Relaxed structures: Fm-3m Pd(111) on C2/c CaGa4O7(100)

8 cells of Pd(111) on 1 of CaGa4O7(100), with [10-1] along [001]; the film is strained by +1.9% and −4.5% in the plane and +1.5% along its normal. The learned potential PET-MAD placed the film on the substrate, for up to three pairs of terminations. DFT then relaxed up to 6 Å on each side of the interface, with the rest of the substrate held and the rest of the film rigid, and the same atoms of each slab alone.

The strained slab of Fm-3m Pd(111) alone (Pd48), relaxed in r2SCAN+rVV10:
48
Lattice="5.6186 0 0 0 9.1174 0 0 0 25.6" pbc="T T F"
Pd 0.374 0.019 7.139
Pd 3.183 0.021 7.141
Pd 1.776 2.3 7.142
Pd 4.588 2.299 7.139
Pd 0.374 4.579 7.139
Pd 3.183 4.579 7.139
Pd 1.781 6.858 7.138
Pd 4.588 6.858 7.138
Pd 1.778 0.648 9.423
Pd 4.588 0.648 9.422
Pd 0.374 2.928 9.422
Pd 3.185 2.927 9.422
Pd 1.778 5.206 9.419
Pd 4.587 5.207 9.421
Pd 0.373 7.486 9.42
Pd 3.182 7.486 9.422
Pd 0.374 1.29 11.675
Pd 3.184 1.289 11.675
Pd 1.78 3.569 11.675
Pd 4.589 3.569 11.675
Pd 0.375 5.847 11.673
Pd 3.184 5.849 11.675
Pd 1.779 8.127 11.675
Pd 4.589 8.127 11.674
Pd 1.78 1.944 13.928
Pd 4.59 1.944 13.928
Pd 0.376 4.224 13.928
Pd 3.185 4.224 13.928
Pd 1.78 6.503 13.928
Pd 4.59 6.503 13.928
Pd 0.376 8.783 13.928
Pd 3.185 8.783 13.928
Pd 1.782 0.304 16.18
Pd 4.591 0.304 16.18
Pd 0.377 2.583 16.18
Pd 3.187 2.583 16.18
Pd 1.782 4.862 16.18
Pd 4.591 4.862 16.18
Pd 0.377 7.142 16.18
Pd 3.187 7.142 16.18
Pd 0.382 0.928 18.462
Pd 3.192 0.928 18.462
Pd 1.787 3.208 18.462
Pd 4.596 3.208 18.462
Pd 0.382 5.487 18.462
Pd 3.192 5.487 18.462
Pd 1.787 7.766 18.462
Pd 4.596 7.766 18.462

The interface (Ca6Ga24O42Pd48), relaxed in r2SCAN+rVV10:
120
Lattice="5.6186 0 0 0 9.1174 0 0 0 44.8" pbc="T T F"
O 3.835 8.903 6.876
Ca 4.753 6.83 7.434
O 3.678 4.707 7.608
O 0.182 2.348 7.759
O 0.648 5.308 7.927
Ga 4.892 0.861 7.963
Ga 2.456 8.761 8.173
Ga 5.137 3.899 8.346
Ga 2.317 5.393 8.568
O 0.604 8.671 8.634
O 2.942 7.108 8.72
O 3.365 1.004 9.086
O 4.898 3.959 10.262
O 2.071 4.842 10.32
Ga 0.663 8.317 10.614
Ga 3.474 0.793 10.909
Ga 0.449 5.078 11.206
O 5.458 6.786 11.162
O 5.229 0.526 11.323
Ga 3.323 3.913 11.276
O 2.338 8.521 11.327
O 2.788 2.259 11.696
Ca 0.849 1.873 12.776
O 0.849 4.217 12.776
O 3.658 4.9 12.776
Ca 3.658 7.244 12.776
O 2.116 0.599 14.218
O 4.699 2.282 14.216
O 1.89 6.835 14.216
O 4.925 8.518 14.218
Ga 4.106 3.985 14.305
Ga 1.296 5.132 14.305
Ga 3.844 0.783 14.803
Ga 1.034 8.334 14.803
O 2.455 3.979 15.211
O 5.265 5.138 15.211
O 3.735 0.579 16.669
O 0.925 8.538 16.669
Ga 2.346 3.775 17.078
Ga 5.156 5.342 17.078
Ga 2.084 0.574 17.576
Ga 4.893 8.544 17.576
O 1.491 2.276 17.665
O 4.074 3.959 17.663
O 1.265 5.158 17.663
O 4.3 6.841 17.665
O 5.341 0.341 19.105
Ca 5.341 2.686 19.105
Ca 2.531 6.432 19.105
O 2.531 8.776 19.105
O 3.483 2.275 20.305
O 3.893 5.141 20.44
O 1.051 4.005 20.542
Ga 2.871 0.628 20.614
Ga 0.096 8.58 20.655
O 0.774 6.903 20.764
Ga 2.807 3.785 21.044
Ga 5.544 5.328 21.177
O 1.261 0.602 21.61
O 4.084 8.729 21.559
O 2.935 3.602 22.877
O 0.004 4.967 23.029
O 3.354 6.447 23.264
Ga 3.842 8.18 23.322
Ga 1.006 0.675 23.483
Ga 1.252 3.72 23.67
Ga 3.894 4.875 24.114
Ca 1.261 6.79 24.098
O 5.439 8.516 24.057
O 0.447 2.22 24.193
O 2.458 8.965 24.21
O 2.046 4.846 24.875
Pd 4.817 4.434 26.433
Pd 0.607 2.138 26.476
Pd 2.089 8.964 26.519
Pd 4.883 8.951 26.531
Pd 3.454 2.134 26.558
Pd 3.483 6.698 26.695
Pd 2.041 4.392 26.809
Pd 0.631 6.681 26.829
Pd 0.695 0.503 28.797
Pd 3.504 0.518 28.827
Pd 4.902 2.789 28.802
Pd 2.076 2.771 28.872
Pd 0.645 5.064 28.987
Pd 3.508 5.07 28.964
Pd 2.097 7.363 28.958
Pd 4.873 7.382 28.983
Pd 2.092 1.156 31.12
Pd 4.907 1.155 31.117
Pd 0.684 3.422 31.143
Pd 3.502 3.421 31.145
Pd 2.089 5.726 31.204
Pd 4.894 5.727 31.213
Pd 0.685 8.021 31.179
Pd 3.489 8.02 31.19
Pd 0.687 1.808 33.429
Pd 3.496 1.808 33.429
Pd 2.091 4.088 33.429
Pd 4.901 4.088 33.429
Pd 0.687 6.367 33.429
Pd 3.496 6.367 33.429
Pd 2.091 8.646 33.429
Pd 4.901 8.646 33.429
Pd 0.688 0.168 35.681
Pd 3.498 0.168 35.681
Pd 2.093 2.447 35.681
Pd 4.902 2.447 35.681
Pd 0.688 4.726 35.681
Pd 3.498 4.726 35.681
Pd 2.093 7.006 35.681
Pd 4.902 7.006 35.681
Pd 2.098 0.792 37.963
Pd 4.907 0.792 37.963
Pd 0.693 3.072 37.963
Pd 3.502 3.072 37.963
Pd 2.098 5.351 37.963
Pd 4.907 5.351 37.963
Pd 0.693 7.63 37.963
Pd 3.502 7.63 37.963

The interface (Ca6Ga24O42Pd48), relaxed in r2SCAN+rVV10:
120
Lattice="5.6186 0 0 0 9.1174 0 0 0 44.8" pbc="T T F"
O 0.359 2.425 6.937
O 3.305 3.755 7.166
O 0.503 5.357 7.239
O 3.194 6.719 7.17
Ga 5.05 3.954 7.448
Ga 5.423 0.906 7.473
Ga 2.259 5.162 7.481
Ga 2.644 8.156 7.926
O 3.706 0.561 8.012
O 0.818 8.608 7.994
O 4.979 3.868 9.462
O 2.172 5.159 9.473
Ga 0.611 8.246 9.847
Ga 3.534 0.886 9.871
O 2.492 8.408 10.044
Ga 3.33 4.003 10.294
Ga 0.511 5.066 10.266
O 5.244 0.56 10.443
O 2.678 2.291 10.533
O 5.484 6.773 10.511
Ca 0.849 1.873 11.873
O 0.849 4.217 11.873
O 3.658 4.9 11.873
Ca 3.658 7.244 11.873
O 2.116 0.599 13.315
O 4.699 2.282 13.313
O 1.89 6.835 13.313
O 4.925 8.518 13.315
Ga 4.106 3.985 13.402
Ga 1.296 5.132 13.402
Ga 3.844 0.783 13.9
Ga 1.034 8.334 13.9
O 2.455 3.979 14.309
O 5.265 5.138 14.309
O 3.735 0.579 15.767
O 0.925 8.538 15.767
Ga 2.346 3.775 16.175
Ga 5.156 5.342 16.175
Ga 2.084 0.574 16.674
Ga 4.893 8.544 16.674
O 1.491 2.276 16.763
O 4.074 3.959 16.76
O 1.265 5.158 16.76
O 4.3 6.841 16.763
O 5.341 0.341 18.203
Ca 5.341 2.686 18.203
Ca 2.531 6.432 18.203
O 2.531 8.776 18.203
O 3.544 2.285 19.612
O 0.735 6.833 19.611
Ga 2.938 0.599 19.709
O 0.996 3.955 19.713
O 3.805 5.163 19.713
Ga 0.128 8.518 19.709
Ga 2.731 3.773 20.296
Ga 5.54 5.344 20.295
O 1.288 0.547 20.607
O 4.098 8.571 20.607
O 2.747 3.796 22.171
O 5.556 5.324 22.17
Ga 1.099 0.764 22.447
Ga 3.909 8.355 22.447
O 0.273 2.287 22.94
O 3.083 6.832 22.944
O 2.808 0.574 23.048
O 5.617 8.544 23.047
Ga 0.892 3.974 23.155
Ga 3.702 5.145 23.156
Ca 3.865 2.297 23.953
Ca 1.055 6.821 23.953
O 4.905 4.392 24.362
O 2.094 4.726 24.362
Pd 1.992 0.033 26.51
Pd 4.791 0.039 26.516
Pd 0.591 2.28 26.526
Pd 1.993 4.605 26.455
Pd 4.806 4.578 26.452
Pd 3.402 6.904 26.529
Pd 3.377 2.29 26.671
Pd 0.566 6.906 26.671
Pd 0.59 0.658 28.821
Pd 4.82 2.947 28.832
Pd 1.972 2.958 28.834
Pd 0.587 5.217 28.784
Pd 3.406 5.212 28.755
Pd 2.01 7.508 28.849
Pd 3.397 0.662 28.852
Pd 4.782 7.511 28.866
Pd 1.992 1.321 31.093
Pd 4.808 1.318 31.095
Pd 0.589 3.601 31.088
Pd 3.399 3.599 31.074
Pd 1.998 5.867 31.071
Pd 4.801 5.867 31.077
Pd 0.592 8.154 31.096
Pd 3.397 8.156 31.109
Pd 0.59 1.967 33.35
Pd 3.4 1.967 33.35
Pd 1.995 4.246 33.35
Pd 4.804 4.246 33.35
Pd 0.59 6.525 33.35
Pd 3.4 6.525 33.35
Pd 1.995 8.805 33.35
Pd 4.804 8.805 33.35
Pd 0.592 0.326 35.602
Pd 3.401 0.326 35.602
Pd 1.997 2.605 35.602
Pd 4.806 2.605 35.602
Pd 0.592 4.885 35.602
Pd 3.401 4.885 35.602
Pd 1.997 7.164 35.602
Pd 4.806 7.164 35.602
Pd 2.001 0.951 37.884
Pd 4.811 0.951 37.884
Pd 0.597 3.23 37.884
Pd 3.406 3.23 37.884
Pd 2.001 5.509 37.884
Pd 4.811 5.509 37.884
Pd 0.597 7.788 37.884
Pd 3.406 7.788 37.884
